Relaxed structures: amorphous SiO2/HfO2 with an oxide layer of 75% Dy and 25% P

Each slab has the added oxide between SiO2 below and HfO2 above. Learned potentials melted, quenched and relaxed it. DFT then relaxed only its middle, for up to 12 steps.

A slab (Dy6Hf24O110P2Si24), relaxed in r2SCAN:
166
Lattice="10.5 0 0 0 10.5 0 0 0 30" pbc="T T F"
O 7.487 4.775 5.49
O 4.785 4.361 5.6
O 6.222 2.207 5.763
O 9.976 4.324 5.924
O 2.153 3.563 5.96
Si 6.265 3.812 6.049
O 9.567 6.902 5.955
O 0.274 1.742 6.249
O 1.538 8.068 6.176
Si 8.825 5.439 6.253
O 9.984 9.557 6.345
O 6.051 10.086 6.322
O 8.296 1.01 6.416
Si 0.625 3.317 6.494
Si 3.409 4.463 6.482
O 2.889 5.972 6.504
O 4.306 8.141 6.58
Si 6.728 1.001 6.746
Si 10.488 8.053 6.693
Si 9.77 0.587 6.837
Si 2.859 7.511 6.944
Si 5.507 8.925 7.326
O 6.395 3.799 7.669
O 8.242 5.737 7.74
O 6.797 7.999 7.764
O 0.604 3.731 8.048
O 3.838 4.085 8.017
O 0.049 7.833 8.345
O 9.853 0.628 8.444
O 6.477 1.127 8.374
O 2.609 7.785 8.528
Si 7.15 6.618 8.557
O 4.895 9.647 8.644
Si 5.287 4.387 8.678
O 5.663 5.964 8.745
Si 1.309 8.228 9.323
Si 5.401 0.509 9.446
Si 0.585 3.616 9.646
O 1.104 9.78 9.667
O 4.036 1.342 9.823
Si 10.083 10.336 9.882
O 7.791 6.85 9.966
O 1.7 2.498 10.051
O 9.627 3.152 10.149
O 5.528 3.635 10.059
O 0.914 5.026 10.401
O 9.072 9.104 10.43
O 6.218 0.449 10.848
O 1.463 7.528 10.758
Si 2.988 2.001 10.869
O 10.123 0.811 11.134
Si 8.511 7.711 11.094
Si 0.703 6.274 11.421
Si 9.599 2.29 11.549
O 3.484 3.469 11.597
Si 5.121 3.813 11.606
O 9.69 6.767 11.665
O 5.573 5.329 11.939
O 8.074 2.093 11.986
O 2.675 1.016 12.114
Si 6.693 1.293 12.196
O 7.347 7.657 12.255
O 5.684 2.576 12.457
O 0.077 3.002 12.581
O 1.421 6.037 12.838
Si 6.108 6.655 12.751
O 4.911 7.74 12.899
O 6.716 0.296 13.427
Dy 1.817 3.9 13.386
Si 2.784 0.742 13.753
Dy 2.937 7.442 13.888
O 3.834 10.051 14.084
O 6.506 6.105 14.213
O 3.516 5.268 14.29
O 1.371 0.277 14.419
O 3.018 2.241 14.365
Dy 5.82 9.209 14.471
O 0.783 3.63 15.433
Hf 5.09 5.499 15.515
O 4.507 7.52 15.555
O 1.826 8.371 15.65
O 8.781 2.704 15.666
O 5.179 3.43 15.791
O 9.588 9.529 16.243
Hf 0.974 10.138 16.246
P 10.182 2.972 16.318
O 7.276 8.616 16.255
Dy 3.052 3.067 16.39
Hf 6.952 2.896 16.647
O 6.066 1.056 16.804
O 0.325 1.645 16.812
O 3.501 5.454 16.966
O 3.411 1.052 17.14
O 6.643 5.022 17.059
P 8.497 8.854 17.082
Dy 3.197 7.876 17.234
O 9.865 3.951 17.449
Si 4.822 0.488 17.691
O 9.078 7.636 17.854
O 4.783 9.33 17.864
O 1.496 9.445 18.148
O 8.194 9.769 18.351
O 7.785 2.478 18.464
O 1.772 3.929 18.492
Dy 10.415 5.741 18.577
O 4.866 3.931 18.817
Hf 6.361 5.635 18.944
O 1.896 6.892 18.923
Hf 3.228 5.294 18.966
O 4.569 6.9 19.091
O 8.349 5.408 19.174
O 5.163 0.751 19.276
Hf 8.237 0.806 19.773
O 6.768 7.473 19.792
Hf 5.152 8.874 19.885
Hf 1.318 8.65 19.963
O 9.883 1.994 20.067
Hf 8.467 3.632 20.133
Hf 8.587 8.24 20.087
Hf 1.371 2.899 20.201
Hf 4.961 2.555 20.296
O 10.272 7.276 20.254
O 3.038 1.892 20.354
O 10.354 4.47 20.541
O 3.232 9.235 20.485
O 9.976 9.82 20.484
O 6.579 4.491 20.626
O 6.952 9.793 20.614
O 6.975 1.977 20.719
O 3.042 4.46 20.728
O 1.46 3.306 22.245
O 4.962 3.303 22.243
O 8.457 3.305 22.242
O 1.464 8.556 22.249
O 4.957 8.554 22.243
O 8.459 8.554 22.245
O 1.459 0.584 22.441
O 4.958 0.582 22.442
O 8.459 0.581 22.439
O 1.46 5.834 22.439
O 4.96 5.831 22.437
O 8.46 5.833 22.44
Hf 3.209 4.719 22.725
Hf 6.709 4.719 22.726
Hf 10.209 4.721 22.727
Hf 3.208 9.969 22.731
Hf 6.707 9.969 22.727
Hf 10.209 9.971 22.73
Hf 1.459 2.057 23.829
Hf 4.959 2.057 23.83
Hf 8.458 2.057 23.827
Hf 1.461 7.305 23.831
Hf 4.96 7.306 23.827
Hf 8.46 7.306 23.83
O 3.21 3.352 24.201
O 6.709 3.353 24.203
O 10.206 3.353 24.201
O 3.213 8.601 24.207
O 6.707 8.602 24.202
O 10.208 8.602 24.205
O 3.207 0.91 24.256
O 6.709 0.911 24.252
O 10.209 0.912 24.254
O 3.211 6.158 24.252
O 6.71 6.16 24.251
O 10.21 6.16 24.254

A slab (Dy6Hf24O110P2Si24), relaxed in r2SCAN:
166
Lattice="10.5 0 0 0 10.5 0 0 0 30" pbc="T T F"
O 8.751 1.072 5.397
O 0.899 1.515 5.513
O 9.747 3.645 5.604
O 7.981 8.925 5.674
O 6.188 0.344 5.874
O 3.649 1.097 5.928
O 9.071 6.394 5.88
Si 9.928 2.061 5.984
Si 7.746 10.481 6.114
O 7.373 4.471 6.253
Si 8.949 4.845 6.386
Si 2.13 1.106 6.512
Si 8.864 7.868 6.556
O 10.311 8.581 6.635
Si 5.07 1.144 6.727
O 5.533 2.681 6.893
O 1.906 10.106 7.088
Si 6.373 3.944 7.403
O 9.815 1.931 7.613
O 2.064 2.247 7.645
O 8.029 0.079 7.719
O 5.334 5.141 7.744
Si 0.784 9.171 7.772
O 9.45 4.824 7.943
O 8.181 7.773 8.04
O 4.922 0.519 8.227
O 1.421 7.861 8.457
Si 9.256 0.728 8.552
O 7.304 3.575 8.697
O 10.433 10.126 8.784
O 3.167 4.187 8.894
Si 4.35 5.271 9.013
Si 2.384 2.801 9.108
O 3.718 6.763 9.092
Si 8.473 4.588 9.226
Si 7.874 7.446 9.55
O 7.596 5.884 9.653
Si 2.187 7.094 9.665
Si 4.554 0.761 9.781
O 3.261 1.724 9.907
O 8.933 1.353 9.974
O 1.127 3.151 10.036
O 1.275 5.808 10.169
O 6.695 8.398 10.194
O 4.215 9.831 10.406
O 5.763 1.522 10.538
O 9.443 4.357 10.478
O 5.024 5.039 10.479
O 8.954 7.954 10.724
Si 0.541 4.466 10.757
O 2.339 8.051 10.944
Si 7.725 8.8 11.417
Si 8.842 1.203 11.587
Si 3.383 9.122 11.599
O 7.988 10.306 11.819
Si 6.149 1.998 12.045
O 7.754 2.292 12.082
Si 5.01 4.871 12.066
O 10.158 1.069 12.433
O 5.47 3.413 12.441
O 0.674 4.341 12.364
O 4.472 8.18 12.39
O 2.604 10.149 12.503
O 3.534 5.11 12.791
O 5.915 5.99 12.811
O 7.125 8.278 12.824
O 5.643 0.911 13.106
Si 5.695 7.54 13.187
Dy 1.066 0.218 13.825
Si 0.793 3.862 13.899
O 1.526 2.443 14.258
P 3.355 5.207 14.361
Dy 6.634 10.149 14.405
O 1.792 5.13 14.546
O 5.671 8.09 14.701
O 3.691 6.572 14.884
O 9.703 8.944 14.853
O 7.457 1.712 15.037
O 10.116 4.006 14.973
O 4.082 4.067 15.022
O 2.131 8.935 14.953
Dy 0.883 7.488 15.642
O 4.704 10.394 15.582
Dy 4.359 2.027 15.909
Hf 4.003 8.499 15.872
O 0.083 0.497 16.038
Si 9.565 9.765 16.245
P 7.674 1.567 16.517
Dy 0.484 2.604 16.454
O 8.022 10.456 16.596
O 2.565 2.157 16.946
O 2.428 7.655 17.148
O 6.326 1.955 17.188
O 8.838 2.313 17.163
O 5.231 8.193 17.424
O 9.854 8.57 17.352
O 0.474 3.564 18.735
O 0.591 6.224 18.908
O 0.392 1.04 19.008
O 4.412 0.981 19.021
O 4.324 3.547 18.979
O 4.16 6.163 19.038
Dy 2.476 2.245 19.114
O 7.628 3.771 19.071
O 7.668 6.774 19.103
Hf 2.417 7.325 19.119
O 7.686 1.166 19.197
Hf 5.673 7.551 19.192
Hf 9.603 7.588 19.248
Hf 5.97 2.474 19.382
Hf 9.322 2.504 19.378
O 0.994 8.651 19.72
O 3.781 8.613 19.814
O 6.154 9.2 20.278
O 9.172 9.197 20.348
Hf 0.674 4.908 20.527
Hf 4.149 4.861 20.589
Hf 7.63 5.146 20.568
Hf 4.317 10.328 20.578
Hf 0.514 10.367 20.558
O 2.357 3.784 20.725
Hf 7.653 10.417 20.68
O 2.409 0.712 20.929
O 5.949 3.857 20.916
O 9.414 3.894 20.852
O 2.35 6.309 21.005
O 5.878 6.372 21.04
O 9.464 6.424 21.007
O 5.917 1.168 21.112
O 9.407 1.184 21.113
O 0.66 5.205 22.728
O 4.152 5.198 22.725
O 7.654 5.199 22.723
O 4.154 10.45 22.721
O 7.658 10.448 22.721
O 0.653 10.455 22.723
O 0.656 2.483 22.914
O 4.155 2.476 22.918
O 7.657 2.475 22.917
O 0.657 7.731 22.917
O 4.155 7.725 22.92
O 7.657 7.725 22.918
Hf 2.403 1.364 23.203
Hf 5.905 1.362 23.205
Hf 9.407 1.363 23.207
Hf 2.405 6.612 23.212
Hf 5.905 6.612 23.209
Hf 9.408 6.614 23.207
Hf 0.656 3.949 24.309
Hf 4.155 3.947 24.309
Hf 7.656 3.947 24.307
Hf 0.657 9.201 24.307
Hf 4.157 9.198 24.305
Hf 7.657 9.198 24.306
O 2.404 2.799 24.733
O 5.906 2.799 24.731
O 9.408 2.799 24.735
O 2.406 5.242 24.688
O 5.904 5.24 24.681
O 9.403 5.241 24.679
O 5.906 8.05 24.732
O 9.407 8.05 24.734
O 2.406 8.052 24.736
O 2.404 10.493 24.676
O 5.905 10.491 24.678
O 9.404 10.491 24.682

A slab (Dy6Hf24O110P2Si24), relaxed in r2SCAN:
166
Lattice="10.5 0 0 0 10.5 0 0 0 30" pbc="T T F"
O 8.5 3.417 5.169
O 6.526 1.433 5.687
Si 7.221 2.867 6.089
O 3.839 0.305 6.257
O 5.876 3.805 6.301
Si 9.366 3.855 6.559
Si 5.399 0.698 6.654
O 9.153 5.465 6.711
O 0.466 3.497 6.779
O 6.089 9.77 6.921
O 1.533 9.385 7.108
Si 2.679 0.043 7.405
O 8.234 2.994 7.441
O 3.312 3.668 7.402
O 7.688 7.738 7.499
O 1.906 1.447 7.637
Si 4.943 3.433 7.612
Si 1.785 3.06 7.704
O 5.182 1.82 7.844
Si 8.811 6.591 7.832
O 10.291 7.312 8.024
Si 6.584 8.789 8.089
Si 1.046 8.331 8.287
O 2.461 7.602 8.73
O 5.242 8.067 8.711
O 5.672 4.279 8.792
O 3.459 9.999 8.751
O 8.081 5.749 9.029
O 7.314 9.8 9.138
O 1.367 3.552 9.2
Si 3.756 8.474 9.283
O 0.505 9.265 9.501
Si 6.919 4.85 9.785
O 7.835 3.688 10.517
O 8.044 1.179 10.689
Si 0.998 3.384 10.74
Si 7.553 10.181 10.676
O 10.266 2.354 10.793
O 3.631 8.615 10.863
Si 10.327 8.88 10.928
O 6.303 5.713 10.974
O 8.739 9.146 11.13
Si 8.709 2.537 11.199
O 0.41 4.815 11.176
O 0.111 7.332 11.334
O 6.228 10.165 11.617
O 2.233 2.91 11.66
O 0.589 9.733 12.093
O 4.533 1.703 12.195
Si 10.442 5.952 12.195
Si 3.668 8.34 12.42
O 4.432 6.984 12.715
Si 5.324 0.405 12.771
Si 3.326 2.643 12.841
O 8.715 2.611 12.843
O 8.979 5.835 12.871
Dy 6.706 6.308 12.965
O 2.215 8.04 13.174
O 4.305 9.623 13.212
O 3.775 4.018 13.519
O 0.917 5.781 13.519
Si 0.881 8.963 13.483
O 7.226 8.366 13.646
O 8.837 0.114 13.731
O 2.724 1.654 13.999
Si 9.099 1.686 14.136
O 9.97 8.242 14.056
O 5.954 0.683 14.22
Dy 3.108 5.964 14.182
Si 8.532 9.11 14.221
O 0.177 1.802 14.578
O 1.312 9.951 14.639
Si 1.57 1.026 14.92
O 5.201 6.414 14.942
O 7.621 5.595 15.074
Dy 9.846 5.719 15.089
O 8.209 2.212 15.349
Dy 5.593 9.299 15.353
O 8.127 9.167 15.818
Si 6.299 5.849 15.97
O 1.807 7.033 15.992
O 3.674 8.69 16.228
O 0.451 4.085 16.31
O 2.096 0.934 16.435
Dy 6.405 2.301 16.399
O 5.834 4.519 16.771
O 5.73 0.312 16.923
P 2.637 7.883 16.993
O 6.507 7.067 17.091
O 9.356 6.456 17.207
P 0.475 3.213 17.531
Hf 8.318 8.117 17.488
O 9.925 2.122 17.591
O 3.356 6.806 17.916
O 1.85 8.805 17.984
O 1.811 2.728 18.099
Hf 2.509 0.702 18.334
O 9.781 9.226 18.276
O 7.388 1.833 18.521
O 4.242 1.918 18.596
O 0.238 4.194 18.815
O 7.377 9.685 18.807
Hf 9.147 0.641 18.865
O 7.613 4.488 18.857
Dy 5.702 5.666 18.868
O 4.028 9.868 18.916
Hf 5.699 0.53 19.003
O 3.851 4.573 19.11
Hf 9.252 5.605 19.17
O 0.681 0.48 19.272
Hf 2.188 5.736 19.338
O 8.07 7.164 19.419
O 0.382 6.854 19.601
Hf 0.516 8.887 19.98
O 5.625 7.442 20.163
O 9.279 1.967 20.42
Hf 4.109 3.055 20.384
Hf 7.496 3.159 20.377
Hf 3.954 8.58 20.475
Hf 7.28 8.58 20.522
O 2.455 1.845 20.553
O 5.839 1.942 20.572
Hf 0.738 2.772 20.56
O 2.83 6.974 20.597
O 9.244 9.621 20.77
O 2.012 4.375 20.879
O 5.819 4.462 20.867
O 9.185 4.576 20.933
O 2.189 9.589 20.898
O 5.722 9.858 20.906
O 0.494 3.308 22.549
O 0.492 8.558 22.55
O 3.993 8.553 22.541
O 7.492 8.556 22.546
O 3.991 3.301 22.55
O 7.488 3.305 22.553
O 0.494 0.584 22.736
O 3.994 0.579 22.744
O 7.494 0.584 22.739
O 0.491 5.835 22.747
O 3.992 5.827 22.738
O 7.494 5.831 22.74
Hf 2.239 4.716 23.032
Hf 5.742 4.712 23.032
Hf 9.243 4.719 23.034
Hf 2.243 9.967 23.028
Hf 5.744 9.966 23.028
Hf 9.244 9.967 23.028
Hf 3.993 2.05 24.135
Hf 7.494 2.05 24.134
Hf 0.494 2.051 24.13
Hf 0.493 7.305 24.135
Hf 3.994 7.3 24.125
Hf 7.494 7.303 24.129
O 2.239 3.344 24.507
O 5.738 3.345 24.51
O 9.245 3.343 24.504
O 2.245 8.595 24.501
O 5.742 8.595 24.5
O 9.242 8.597 24.502
O 2.241 0.901 24.557
O 5.746 0.903 24.556
O 9.244 0.902 24.556
O 2.245 6.154 24.558
O 5.743 6.154 24.552
O 9.241 6.155 24.563

A slab (Dy6Hf24O110P2Si24), relaxed in r2SCAN:
166
Lattice="10.5 0 0 0 10.5 0 0 0 29" pbc="T T F"
O 1.021 2.878 5.092
O 8.848 3.365 5.072
O 9.662 0.844 5.223
O 8.934 8.699 5.219
O 3.728 3.622 5.258
O 1.872 5.429 5.279
O 8.555 5.945 5.302
O 5.6 1.878 5.56
Si 10.038 2.383 5.612
O 6.349 4.383 5.554
Si 2.183 3.877 5.687
Si 7.954 4.515 5.818
O 3.03 7.819 5.906
Si 5.149 3.364 6.006
Si 9.135 7.288 6.021
Si 8.817 10.15 5.954
O 4.617 9.996 6.075
O 7.244 10.468 6.071
Si 1.817 6.752 6.234
O 0.26 7.228 6.199
Si 5.798 0.552 6.451
Si 4.233 8.568 6.741
O 5.679 7.827 6.936
O 10.024 2.492 7.24
O 2.139 3.711 7.308
O 8.171 4.303 7.434
O 8.223 7.359 7.38
O 9.385 9.998 7.455
O 4.959 3.397 7.633
O 2.187 6.271 7.745
O 5.723 0.973 8.033
Si 6.803 7.678 8.105
Si 9.48 3.697 8.182
O 0.044 4.913 8.284
Si 1.66 4.864 8.341
O 3.749 8.803 8.255
O 1.15 9.013 8.253
Si 10.202 9.527 8.737
Si 5.374 2.366 8.826
O 6.315 6.439 9.061
O 7.014 8.917 9.148
Si 2.475 9.079 9.203
O 9.345 3.012 9.611
O 10.22 0.368 9.666
O 9.497 8.373 9.665
O 2.652 0.042 9.833
O 4.167 2.12 9.842
O 2.207 4.595 9.818
O 6.494 2.991 9.851
Si 8.056 8.658 10.393
O 2.051 8.152 10.477
Si 3.159 1.262 10.738
Si 6.067 6.627 10.658
O 1.919 2.241 11.049
Si 9.756 0.27 11.208
Si 9.532 3.284 11.18
Si 1.894 3.86 11.246
O 4.774 7.362 11.186
O 7.469 7.368 11.204
Si 6.672 3.653 11.336
O 8.308 9.993 11.283
O 5.948 5.143 11.424
O 8.227 4.152 11.531
O 0.319 4.12 11.597
O 9.503 1.76 11.877
Si 1.412 8.607 11.905
O 0.405 9.878 11.893
O 3.839 0.742 12.114
O 2.887 4.405 12.336
O 6.399 2.803 12.645
O 0.806 7.367 12.699
Dy 3.99 6.144 12.802
O 2.651 9.041 12.886
Si 3.222 10.485 13.426
O 8.431 7.953 13.766
Dy 7.726 5.942 13.933
Dy 7.953 2.061 14.044
O 2.067 0.819 14.125
O 8.974 4.021 14.064
O 8.166 10.424 14.238
O 5.676 6.478 14.273
O 4.37 10.04 14.509
O 2.944 6.874 14.574
O 10.368 9.37 14.572
Hf 1.122 7.571 14.69
P 8.829 9.125 14.656
O 10.495 6.157 15.339
Dy 4.6 7.923 15.548
Dy 0.827 0.622 15.82
Hf 9.898 4.319 15.776
O 6.806 2.046 15.947
O 9.538 2.13 15.907
O 7.988 5.293 16.114
O 8.581 8.732 16.132
Dy 5.02 0.772 16.203
O 1.859 8.95 16.151
O 1.422 3.982 16.34
O 2.753 1.901 16.53
O 6.035 9.292 16.532
P 2.357 3.184 17.256
Hf 8.013 2.055 17.539
O 3.69 3.88 17.652
O 3.754 7.617 17.67
O 8.94 0.222 17.799
O 9.278 3.862 17.8
Hf 7.525 9.181 17.841
O 3.889 10.494 17.88
O 1.135 0.336 18.052
Hf 7.706 5.332 18.08
Hf 2.383 9.159 18.06
O 8.401 7.25 18.197
O 6.527 0.732 18.312
O 6.75 3.458 18.548
O 1.551 2.982 18.59
O 5.865 5.833 18.578
O 0.716 5.708 19.075
Hf 4.865 3.885 19.31
O 0.829 8.664 19.259
O 6.094 8.774 19.307
Hf 10.19 0.12 19.38
Hf 4.699 7.259 19.377
Hf 5.016 0.123 19.477
Hf 10.477 3.92 19.456
Hf 9.993 7.206 19.474
O 9.354 2.013 19.781
O 4.218 2.035 19.875
O 8.835 5.366 19.932
O 8.895 9.104 19.919
O 3.785 5.487 19.999
O 3.582 9.029 19.958
O 4.945 0.26 21.576
O 10.192 0.258 21.556
O 4.942 3.759 21.575
O 10.192 3.752 21.56
O 4.945 7.254 21.575
O 10.193 7.258 21.558
O 2.417 0.257 21.763
O 7.663 0.254 21.76
O 2.418 3.753 21.766
O 7.663 3.755 21.753
O 2.419 7.258 21.765
O 7.664 7.253 21.75
Hf 8.781 2.005 22.038
Hf 8.783 5.504 22.038
Hf 8.781 9.004 22.037
Hf 3.534 2.004 22.061
Hf 3.535 5.506 22.059
Hf 3.533 9.007 22.058
Hf 0.94 0.254 23.146
Hf 0.944 3.752 23.148
Hf 0.944 7.255 23.146
Hf 6.199 0.253 23.157
Hf 6.2 3.754 23.155
Hf 6.201 7.252 23.153
O 4.905 2.008 23.535
O 10.15 2.004 23.513
O 4.904 5.506 23.535
O 10.151 5.505 23.512
O 4.904 9.007 23.53
O 10.148 9.01 23.512
O 2.092 2.002 23.582
O 7.348 2.005 23.571
O 2.09 5.504 23.575
O 7.348 5.504 23.569
O 2.089 9.005 23.579
O 7.347 8.998 23.571

A slab (Dy6Hf24O110P2Si24), relaxed in r2SCAN:
166
Lattice="10.5 0 0 0 10.5 0 0 0 30" pbc="T T F"
O 0.058 4.29 5.4
O 0.013 8.662 5.392
O 9.067 2.102 5.509
O 8.322 10.027 5.471
O 1.52 6.485 5.643
O 8.272 7.332 5.666
O 2.578 8.879 5.732
O 6.614 1.457 5.79
O 2.605 4.09 5.765
O 8.034 4.657 5.862
Si 9.034 8.709 6.042
Si 8.101 0.973 6.145
Si 9.26 3.594 6.069
Si 1.323 4.971 6.14
Si 1.286 8.006 6.121
O 4.25 2.17 6.249
O 4.821 10.1 6.155
O 4.728 7.453 6.286
Si 5.319 1.043 6.645
O 4.949 4.838 6.588
Si 3.943 8.838 6.582
Si 3.852 3.66 6.678
Si 8.076 6.075 6.669
Si 5.199 6.271 7.292
O 6.773 6.34 7.553
O 9.481 3.463 7.686
O 1.049 8.034 7.733
O 9.126 8.83 7.666
O 8.233 0.871 7.768
O 1.112 4.947 7.768
O 9.29 6.03 7.751
O 5.707 0.946 8.236
O 3.523 3.583 8.238
O 3.565 8.89 8.161
Si 10.117 4.784 8.39
O 4.507 6.543 8.74
Si 10.39 8.672 8.669
Si 7.152 0.854 8.987
O 1.491 1.993 9.015
O 0.378 10.088 9.307
Si 3.843 7.858 9.364
Si 2.845 2.837 9.507
O 9.989 7.731 9.92
Si 0.61 1.047 10.001
O 7.151 2.157 9.992
O 10.067 4.722 9.973
O 7.394 10.074 9.973
O 9.637 1.728 10.177
O 3.881 1.94 10.317
O 2.537 7.486 10.256
O 4.918 8.491 10.394
O 2.375 4.078 10.49
Si 8.387 2.16 11.061
O 1.233 1.066 11.465
Si 9.72 4.71 11.547
Si 9.81 7.691 11.523
Si 7.599 9.947 11.595
O 8.564 3.586 11.803
Si 2.319 7.384 11.856
O 8.707 8.829 11.944
O 9.28 6.214 11.951
Si 5.135 8.304 11.984
O 7.958 0.962 12.114
Dy 4.731 1.283 12.136
Si 2.149 4.289 12.06
O 0.809 7.867 12.187
O 6.068 9.699 12.24
O 0.537 4.232 12.373
O 2.611 5.854 12.437
O 3.547 8.21 12.59
O 5.825 7.073 12.654
O 2.895 3.167 12.962
O 3.292 0.35 13.298
Hf 1.7 1.34 13.429
O 0.066 0.174 13.822
O 5.541 1.835 14.043
Dy 4.479 6.395 14.267
O 5.469 4.572 14.646
O 8.252 10.374 14.724
P 9.736 10.053 14.947
O 9.923 8.542 14.957
O 8.44 5.768 15.201
Hf 6.84 1.227 15.316
O 1.811 2.089 15.294
O 8.3 2.718 15.345
Dy 3.909 3.035 15.535
O 2.918 5.167 15.491
Hf 7.137 4.384 15.679
O 5.148 7.227 16.027
O 0.599 4.458 16.067
O 10.215 0.197 16.271
O 1.133 6.859 16.286
Hf 9.367 7.088 16.29
P 1.697 5.429 16.37
O 5.816 0.026 16.546
Dy 10.28 2.512 16.486
O 5.997 2.704 16.471
O 7.82 8.007 17.006
O 3.362 0.46 17.615
O 6.785 5.122 17.561
Hf 6.15 7.134 17.663
O 3.731 3.421 17.821
O 2.111 5.39 17.896
O 10.261 8.427 17.947
Si 4.919 10.445 17.856
O 9.731 5.84 18.028
Dy 1.198 10.194 18.078
O 8.595 2.794 18.304
O 0.522 1.732 18.363
O 5.082 8.954 18.536
Dy 6.381 2.965 18.588
O 2.361 8.368 18.563
Hf 0.896 6.92 18.717
O 8.094 10.446 18.79
O 5.257 1.013 19.074
O 4.706 6.444 19.105
Hf 3.311 1.943 19.224
O 7.511 7.159 19.366
Hf 8.828 8.759 19.442
Hf 9.305 1.353 19.521
Hf 3.507 4.853 19.493
Hf 8.561 5.495 19.712
Hf 3.751 8.075 19.863
O 10.371 10.063 20.017
O 2.264 0.582 20.12
O 4.718 3.324 20.108
O 2.092 3.537 20.132
O 7.219 4.046 20.313
O 10.154 7.104 20.285
O 2.283 6.463 20.352
O 7.866 1.249 21.123
O 10.401 1.802 21.307
O 10.066 4.824 21.317
O 2.883 9.057 21.38
O 7.927 6.062 21.519
O 4.51 5.277 21.635
O 8.099 8.893 21.574
O 5.414 8.651 21.716
Hf 1.303 0.1 21.916
Hf 1.018 3.446 21.881
Hf 6.002 3.758 21.901
Hf 6.444 10.497 21.983
O 5.307 1.836 22.056
Hf 0.909 6.707 22.138
O 0.451 8.676 22.252
O 2.33 1.996 22.407
Hf 6.581 7.18 22.663
Hf 9.001 1.681 22.826
O 7.635 3.177 22.948
O 1.946 4.902 22.887
Hf 8.79 4.989 23.043
Hf 3.789 8.816 23.119
O 6.512 5.252 23.35
O 2.493 7.23 23.345
Hf 9.174 8.96 23.285
O 10.322 0.232 23.437
Hf 3.8 5.489 23.45
O 7.824 0.138 23.492
Hf 3.916 1.587 23.489
O 10.097 3.37 23.469
O 9.873 6.649 23.529
O 2.594 10.379 23.649
O 5.108 10.397 23.609
O 4.878 7.202 23.883
O 4.247 3.537 23.964
O 7.64 7.938 24.056
